Relaxed crystal structures

GeBr4 (P21/c), relaxed in r2SCAN+rVV10:
{"group": "P2_1/c", "cell": {"a": 10.042, "b": 6.699, "c": 10.157, "beta": 102.04}, "sites": [["Ge", "4e", 0.248, 0.0759, 0.364], ["Br", "4e", 0.0651, 0.072, 0.1876], ["Br", "4e", 0.1931, 0.5861, 0.0428], ["Br", "4e", 0.3089, 0.1023, 0.9216], ["Br", "4e", 0.4271, 0.5831, 0.8033]]}

GeBr4 (P-43m), relaxed in r2SCAN+rVV10:
{"group": "P-43m", "cell": {"a": 5.568}, "sites": [["Ge", "1a", 0, 0, 0], ["Br", "4e", 0.2366, 0.2366, 0.2366]]}

GeBr2Cl2 (F-43m), relaxed in r2SCAN+rVV10:
{"group": "F-43m", "cell": {"a": 10.869}, "sites": [["Ge", "4a", 0, 0, 0], ["Ge", "4b", 0.5, 0.5, 0.5], ["Br", "16e", 0.1212, 0.1212, 0.1212], ["Cl", "16e", 0.6125, 0.6125, 0.6125]]}

GeBr2Cl2 (F-43m), relaxed in r2SCAN+D4:
{"group": "F-43m", "cell": {"a": 11.06}, "sites": [["Ge", "4a", 0, 0, 0], ["Ge", "4b", 0.5, 0.5, 0.5], ["Br", "16e", 0.1191, 0.1191, 0.1191], ["Cl", "16e", 0.6105, 0.6105, 0.6105]]}

GeBr2 (Cmcm), relaxed in r2SCAN+rVV10:
{"group": "Cmcm", "cell": {"a": 13.878, "b": 7.262, "c": 4.184}, "sites": [["Ge", "4c", 0, 0.0889, 0.25], ["Br", "8g", 0.1365, 0.2685, 0.25]]}

GeBr2 (P21/m), relaxed in r2SCAN+rVV10:
{"group": "P2_1/m", "cell": {"a": 7.347, "b": 4.171, "c": 7.131, "beta": 109.6}, "sites": [["Ge", "2e", 0.089, 0.25, 0.0016], ["Br", "2e", 0.3543, 0.25, 0.2892], ["Br", "2e", 0.1877, 0.25, 0.7284]]}

SnGeBr8 (F-43m), relaxed in r2SCAN+rVV10:
{"group": "F-43m", "cell": {"a": 11.201}, "sites": [["Ge", "4a", 0, 0, 0], ["Sn", "4b", 0.5, 0.5, 0.5], ["Br", "16e", 0.1177, 0.1177, 0.1177], ["Br", "16e", 0.6265, 0.6265, 0.6265]]}

GeI2Br2 (F-43m), relaxed in r2SCAN+rVV10:
{"group": "F-43m", "cell": {"a": 11.734}, "sites": [["Ge", "4a", 0, 0, 0], ["Ge", "4b", 0.5, 0.5, 0.5], ["Br", "16e", 0.1122, 0.1122, 0.1122], ["I", "16e", 0.6238, 0.6238, 0.6238]]}
